Relaxed structures from a DFT study of interstitial H near the interface of monoclinic HfO2(001) on amorphous SiO2

They can include metastable forms and reference structures, such as a clean host or a free molecule. Learned potentials proposed many of the starting structures, and made any amorphous part.

A periodic cell (HHf100O356Si78, net moment 1 μB), relaxed in HSE06:
535
Lattice="11.5873 11.5557 0 -11.3424 11.5557 0 0 0 26.6217" pbc="T T T"
O 0.528 4.061 0.044
O -0.915 1.768 0.071
O 2.877 8.622 0.077
O 7.943 8.829 0.097
O -3.532 8.858 0.112
O 3.459 11.319 0.089
O -8.057 11.393 0.1
O -0.838 13.386 0.108
O 0.66 15.639 0.051
O 3.004 20.219 0.079
O 1.175 6.726 0.196
O 1.315 18.301 0.207
O -5.171 15.72 0.314
O 6.27 15.71 0.308
O -1.833 5.295 0.547
O 0.591 9.306 0.512
O 2.91 13.851 0.512
O -1.685 16.853 0.527
O 0.714 20.868 0.501
O -3.892 11.833 0.629
O 7.593 11.819 0.605
O 5.451 7.045 0.746
Hf -5.78 11.444 0.708
Hf 5.704 11.411 0.669
H -8.251 12.995 0.653
O -6.015 7.031 0.76
Hf 3.548 6.771 0.939
O -8.492 13.904 0.927
Hf 3.665 18.344 0.946
Hf -1.466 9.019 0.977
Hf -1.344 20.574 0.964
Hf 0.808 2.226 1.22
Hf -3.716 4.493 1.249
Hf 0.913 13.789 1.223
Hf -3.565 16.053 1.249
Hf -2.216 12.354 1.413
Hf 9.262 12.354 1.389
Hf 4.847 14.749 1.389
Hf 2.414 10.095 1.547
Hf -6.57 14.794 1.457
Hf 0.139 5.583 1.588
Hf -9.069 10.1 1.568
Hf 0.26 17.147 1.583
Hf -4.644 8 1.679
Hf 6.823 8.001 1.673
O 3.645 4.927 1.817
O -10.173 11.851 1.769
O 1.325 11.871 1.778
O -3.018 14.248 1.82
O 8.444 14.247 1.797
O 3.742 16.465 1.756
O -5.604 9.74 1.895
O 5.863 9.748 1.888
O -0.831 7.353 2.003
O -0.704 18.916 2.001
O -1.335 10.695 2.399
O 10.135 10.701 2.384
O -5.845 13.014 2.39
O 5.599 13.007 2.357
O -3.723 6.173 2.467
O 1.037 15.337 2.541
O -3.587 17.742 2.453
O 0.931 3.778 2.552
O -8.181 8.366 2.565
O 3.292 8.367 2.565
O -0.634 1.761 2.724
O -2.843 8.671 2.72
O 8.625 8.68 2.713
O -0.512 13.305 2.739
O 1.675 6.286 2.818
O -7.598 10.991 2.755
O 3.854 10.967 2.786
O -4.995 15.597 2.84
O 6.432 15.576 2.826
O 1.808 17.832 2.82
O -1.125 5.122 3.234
O 3.67 14.413 3.224
O -1.008 16.679 3.226
O 1.251 9.741 3.265
O -3.186 12.122 3.293
O 8.278 12.121 3.271
O 1.379 21.301 3.284
O -7.642 14.499 3.406
O -5.576 7.591 3.494
O 5.903 7.597 3.492
Hf -11.126 11.569 3.65
Hf 2.637 4.641 3.726
Hf -1.962 6.972 3.709
Hf -6.623 9.361 3.739
Hf 4.841 9.359 3.745
Hf 0.345 11.56 3.653
Hf 7.279 13.849 3.683
Hf -4.186 13.853 3.704
Hf 2.75 16.178 3.694
Hf -1.842 18.534 3.704
Hf 4.099 12.613 4.029
Hf 1.775 7.941 4.128
Hf -2.793 10.304 4.103
Hf 8.671 10.31 4.092
Hf -7.357 12.625 4.056
Hf 1.898 19.487 4.137
Hf -0.592 3.359 4.157
Hf -5.143 5.695 4.176
Hf -0.476 14.915 4.158
Hf -5.017 17.265 4.184
O -9.4 12.385 4.388
O 2.065 12.351 4.41
O -2.6 3.046 4.502
O 4.332 5.455 4.49
O -4.806 10.038 4.46
O 6.662 10.041 4.457
O -2.475 14.601 4.515
O 4.45 16.949 4.479
O -0.233 7.567 4.566
O -0.11 19.118 4.565
O -0.914 10.562 5.046
O 10.549 10.56 5.039
O 5.993 12.882 5.03
O 1.316 3.641 5.117
O -3.241 5.938 5.117
O -5.462 12.875 5.058
O 1.436 15.2 5.1
O -3.115 17.498 5.116
O -7.815 8.258 5.157
O 3.648 8.265 5.16
O -0.308 1.47 5.33
O -7.085 10.728 5.339
O 4.387 10.732 5.348
O -0.181 13.03 5.337
O 2.072 6.082 5.417
O -2.505 8.39 5.372
O -4.731 15.343 5.392
O 6.736 15.342 5.385
O 2.197 17.638 5.413
O -2.382 19.949 5.369
O 1.369 8.979 5.918
O -3.178 11.298 5.93
O 8.287 11.312 5.916
O 3.726 13.608 5.898
O 1.491 20.52 5.924
O -0.959 4.387 5.958
O -5.502 6.598 6.049
O -7.735 13.544 5.964
O -0.836 15.945 5.957
O 5.971 6.603 6.063
Hf 1.598 1.743 6.29
Hf -2.975 4.061 6.344
Hf -0.604 8.625 6.342
Hf -5.178 10.968 6.296
Hf 6.291 10.969 6.293
Hf 1.724 13.3 6.282
Hf -2.853 15.619 6.348
Hf -0.484 20.18 6.341
Hf 3.94 6.371 6.381
Hf 4.059 17.918 6.375
Hf -8.354 9.658 6.743
Hf 3.112 9.664 6.745
Hf -1.432 11.981 6.711
Hf 10.031 11.98 6.708
Hf -6.016 14.312 6.728
Hf 5.447 14.315 6.715
Hf 0.779 5.069 6.794
Hf -3.759 7.353 6.791
Hf 0.902 16.627 6.789
Hf -3.63 18.915 6.794
O -9.348 11.434 7.026
O 2.143 11.452 7.041
O 4.359 4.533 7.132
O -4.746 9.127 7.103
O 6.727 9.136 7.106
O -2.37 13.796 7.133
O 9.098 13.797 7.132
O 4.495 16.095 7.141
O -0.145 6.86 7.237
O -0.024 18.416 7.236
O -0.582 10.283 7.643
O -0.463 21.838 7.641
O 1.657 3.356 7.721
O -5.127 12.606 7.668
O 6.335 12.612 7.655
O 1.778 14.914 7.711
O -2.889 5.659 7.769
O -7.46 7.961 7.765
O 4.007 7.97 7.769
O -2.766 17.218 7.767
O 0.107 1.294 7.948
O -6.679 10.524 7.926
O 4.792 10.525 7.93
O 0.231 12.849 7.947
O 2.454 5.924 8.042
O -2.106 8.195 8.034
O -4.315 15.185 7.993
O 7.15 15.184 7.993
O 2.577 17.475 8.039
O -1.98 19.753 8.036
O 2.012 9.306 8.506
O -2.509 11.641 8.519
O 8.951 11.64 8.514
O 4.407 13.991 8.535
O 2.14 20.861 8.51
O -0.305 4.71 8.62
O -7.034 14.006 8.562
O -0.181 16.266 8.616
O -4.795 7.038 8.679
O 6.676 7.044 8.683
Hf -5.794 8.809 8.937
Hf 5.674 8.813 8.94
Hf -10.375 11.114 8.872
Hf 1.091 11.116 8.873
Hf -3.429 13.429 8.902
Hf 8.038 13.431 8.9
Hf 3.327 4.213 8.977
Hf 3.45 15.766 8.972
Hf -1.23 6.514 9.068
Hf -1.107 18.068 9.069
Hf -6.636 12.156 9.286
Hf 4.829 12.157 9.283
Hf 0.163 2.896 9.378
Hf -4.362 5.208 9.436
Hf -2.085 9.835 9.358
Hf 9.381 9.838 9.359
Hf 0.286 14.452 9.372
Hf -4.238 16.768 9.434
Hf 2.493 7.559 9.455
Hf 2.615 19.111 9.455
O -4.072 9.54 9.727
O 7.397 9.538 9.734
O -8.636 11.83 9.652
O 2.833 11.816 9.664
O -1.825 2.441 9.87
O 0.53 7.105 9.923
O -1.701 13.994 9.866
O -6.244 16.464 9.856
O 5.22 16.45 9.862
O 0.654 18.658 9.925
O -0.207 10.136 10.199
O -0.085 21.692 10.2
O 2.025 3.184 10.311
O -4.751 12.399 10.258
O 6.713 12.403 10.251
O 2.146 14.738 10.303
O -2.5 5.378 10.396
O -7.037 7.739 10.391
O 4.429 7.744 10.39
O -2.376 16.926 10.385
O -6.327 10.231 10.509
O 5.143 10.233 10.513
O 0.592 12.549 10.546
O -4.005 14.848 10.529
O 7.462 14.849 10.532
O 0.468 0.994 10.551
O 2.836 5.604 10.638
O 2.958 17.158 10.636
O -1.769 7.913 10.732
O -1.645 19.462 10.738
O 2.112 8.833 11.109
O -2.493 10.949 11.138
O 8.973 10.954 11.138
O -7.022 13.168 11.074
O 4.443 13.179 11.066
O 2.234 20.382 11.11
O -0.21 3.871 11.256
O -0.087 15.426 11.25
O -4.748 6.119 11.516
Hf -9.019 12.769 11.525
Hf 2.446 12.766 11.523
O -4.622 17.678 11.516
Hf -2.246 3.626 11.588
Hf 4.714 5.928 11.625
Hf -4.402 10.459 11.602
Hf 7.066 10.459 11.605
Hf -2.125 15.178 11.578
Hf 4.833 17.479 11.627
Hf 0.116 8.246 11.712
Hf 0.237 19.798 11.716
Hf -0.706 11.531 11.828
Hf 10.76 11.532 11.834
Hf -5.211 13.755 11.794
Hf 6.254 13.757 11.793
Hf -7.611 9.463 11.896
Hf 3.855 9.466 11.897
Hf 1.555 4.593 12.035
Hf 1.676 16.148 12.031
O -8.455 11.133 12.332
O 3.022 11.14 12.341
Hf -3.055 7.031 12.387
O -3.945 8.758 12.373
O 7.528 8.763 12.384
Hf -2.934 18.587 12.397
O -6.331 15.417 12.481
O 5.132 15.412 12.49
O 1.463 6.867 12.573
O 1.583 18.421 12.577
O -0.447 9.834 12.706
O -0.324 21.388 12.708
O -1.705 13.204 12.79
O 9.757 13.203 12.799
O 2.664 14.445 12.844
O 2.545 2.892 12.851
O -4.137 12.225 12.878
O 7.325 12.228 12.877
O -7.462 7.705 12.998
O 4.005 7.706 12.995
O -3.726 14.624 13.038
O 7.737 14.625 13.041
O -2.117 4.943 13.088
O -6.016 10.514 13.084
O 5.453 10.506 13.085
O -2.001 16.503 13.067
O -0.982 7.068 13.18
O -10.656 12.204 13.163
O 0.813 12.204 13.151
O -0.861 18.623 13.195
O 3.289 5.387 13.271
O 3.409 16.943 13.271
Si -7.341 14.673 13.542
Si 4.118 14.661 13.541
Si 2.718 6.878 13.587
O -6.557 13.166 13.6
O 4.899 13.154 13.6
Si -3.091 13.257 13.64
Si 8.369 13.259 13.645
Si 2.838 18.434 13.591
O 0.47 4.777 13.656
O 0.588 16.328 13.65
Si -0.881 5.579 13.941
Si -0.767 17.122 13.934
Si -6.311 11.617 14.232
Si 5.15 11.606 14.233
O 1.601 9.817 14.265
O 1.719 21.372 14.276
O -3.401 6.926 14.364
O -3.287 18.468 14.373
Si -10.649 11.273 14.474
Si 0.821 11.275 14.463
O 2.304 7.401 15.063
O -0.684 11.01 15.055
O 10.776 11.004 15.065
O -7.552 11.082 15.072
O 3.919 11.053 15.078
O -7.428 15.088 15.055
O 4.012 15.073 15.053
O 2.425 18.957 15.068
O -3.139 13.232 15.262
O 8.313 13.233 15.268
O -5.206 11.807 15.381
O 6.257 11.798 15.38
O -1.062 5.375 15.542
Si 1.61 8.792 15.532
O 8.97 9.079 15.546
O -0.977 16.875 15.524
Si 1.741 20.35 15.546
O -2.506 9.1 15.559
O -9.847 11.949 15.731
O 1.628 11.953 15.716
Si -3.248 7.656 15.773
Si -3.112 19.195 15.782
O 0.064 8.635 15.948
Si -1.115 9.761 16.005
O 0.201 20.201 15.991
Si -0.996 21.31 16.014
Si -4.445 12.94 16.228
Si 7.005 12.935 16.231
Si -8.57 11.127 16.306
Si 2.891 11.117 16.304
O -4.705 7.858 16.421
O -5.33 14.295 16.437
O 6.111 14.285 16.433
O 6.786 7.834 16.457
Si -6.72 15.141 16.491
Si 4.718 15.127 16.489
O -8.99 9.592 16.677
O 2.449 9.589 16.677
O 4.791 5.156 16.802
O 4.89 16.699 16.791
O -2.449 6.881 16.98
O -2.288 18.428 16.979
Si -1.221 5.842 17.078
Si -1.093 17.35 17.06
O -1.227 10.308 17.502
O 10.187 10.303 17.507
O -7.798 14.521 17.508
O 3.639 14.507 17.504
O 0.306 18.021 17.513
O 0.139 6.561 17.577
O -7.944 11.878 17.577
O 3.518 11.866 17.575
O -6.896 7.691 17.671
O 4.577 7.701 17.673
O -4.126 12.324 17.685
O 7.313 12.325 17.693
Si -5.391 8.314 17.79
Si 6.089 8.295 17.819
Si 4.192 6.145 17.943
O -5.167 9.902 17.875
O 6.326 9.881 17.904
Si 4.33 17.686 17.95
O 2.609 5.992 18.105
O -1.463 4.683 18.23
O -1.353 16.209 18.223
O 2.758 17.511 18.175
Si 3.182 13.239 18.373
Si -8.267 13.256 18.372
O 1.498 1.74 18.681
Si -4.433 11.08 18.705
Si 7.019 11.087 18.725
O 1.608 13.258 18.696
Si 1.196 6.361 18.772
Si 1.311 17.876 18.76
Si -1.404 10.569 19.069
Si 10.041 10.592 19.07
O -4.81 7.705 19.189
O 6.639 7.666 19.223
O 4.931 5.661 19.292
O 5.129 17.206 19.266
O -3.002 10.672 19.362
O 8.454 10.719 19.396
O -0.61 11.915 19.447
O 10.863 11.934 19.406
O 1.334 7.707 19.634
O 1.392 19.254 19.574
Si -0.763 4.383 19.695
O 0.652 5.172 19.72
O -7.374 13.292 19.701
O 4.076 13.289 19.698
Si -0.665 15.912 19.694
O 0.738 16.722 19.733
Si 0.374 1.476 19.818
Si 0.495 13.011 19.849
O -0.717 9.371 19.918
O -5.504 11.412 19.861
O 5.931 11.401 19.87
O -0.632 20.946 19.93
O -0.463 2.833 19.989
O -0.343 14.37 19.994
Si -5.312 6.446 20.066
Si 6.112 6.407 20.091
O -4.007 16.96 20.347
O -4.064 5.486 20.352
O -9.674 10.091 20.391
Si 0.727 8.908 20.497
O 1.817 10.117 20.459
Si 0.815 20.446 20.462
Si -6.534 12.334 20.684
Si 4.926 12.353 20.691
O -1.593 16.375 20.937
O -1.665 4.868 20.951
O -10.164 12.537 21.157
O 1.297 12.547 21.2
O -6.006 6.843 21.485
O 5.449 6.795 21.527
Si -9.288 11.205 21.506
O -7.685 11.492 21.496
O 5.943 13.288 21.512
Si -3.13 5.025 21.583
Si 2.189 11.232 21.588
O 3.791 11.551 21.561
O -5.553 13.234 21.577
Si -3.056 16.519 21.575
O 0.543 8.472 22.05
O -6.137 15.723 22.015
O 5.354 15.771 21.989
O 0.673 19.991 22.016
O -3.628 15.106 22.188
O 7.871 15.155 22.153
Si -5.134 14.522 22.435
Si 6.368 14.569 22.374
Si 5.017 5.665 22.604
Si 5.152 17.273 22.566
O -3.169 6.188 22.735
O -3.081 17.703 22.706
O -9.787 10.581 22.944
O 1.703 10.602 23.022
O 3.526 5.779 23.14
O 3.657 17.389 23.1
Si 0.734 9.326 23.407
Si 0.85 20.847 23.372
O -5.481 5.858 23.861
O -0.704 9.802 23.947
O 6.179 14.038 23.9
O -5.361 17.346 23.897
O -0.581 21.329 23.912
Si -4.088 6.622 24.018
O -5.341 14.028 23.967
Si -3.971 18.126 24.01
O 1.603 4.754 24.322
O 7.093 8.136 24.26
O -4.366 8.187 24.268
O -1.202 12.247 24.335
O 10.257 12.217 24.293
O -0.251 2.957 24.404
O -7.703 12.696 24.415
O -0.094 14.528 24.419
O 1.828 16.238 24.358
O -3.195 10.425 24.502
O 8.273 10.375 24.466
Si 3.148 5.085 24.561
O 1.324 8.404 24.595
O 3.654 12.986 24.588
Si 3.337 16.733 24.555
O 1.458 19.957 24.577
O -0.841 5.453 24.767
Si 9.799 10.733 24.769
Si -1.663 10.762 24.802
O -0.635 17.041 24.754
Si -6.64 13.85 24.911
Si 4.927 13.99 24.898
O -7.439 15.241 24.888
O 4.256 15.446 24.923
Si 0.275 4.337 25.06
Si 0.457 15.905 25.064
Si -0.345 1.561 25.162
Si -8.724 11.734 25.242
Si -0.24 13.157 25.211
Si -4.205 9.437 25.306
Si 7.27 9.392 25.284
O -3.195 17.569 25.323
O -3.363 6.051 25.357
O -10.155 12.607 25.546
O -5.534 10.228 25.729
O 5.951 10.192 25.711
O 1.26 12.623 25.679
O 3.572 17.777 25.705
O 3.465 6.062 25.755
Si -1.811 6.208 25.8
Si -1.651 17.761 25.775
O -1.331 7.709 26.018
Si 2.895 12.646 25.982
O -1.192 19.265 26.003
Si 1.371 8.209 26.191
Si 1.508 19.778 26.181
O 9.97 10.731 26.383
O -1.494 10.758 26.418
O -6.216 13.376 26.41
O 5.333 13.386 26.365
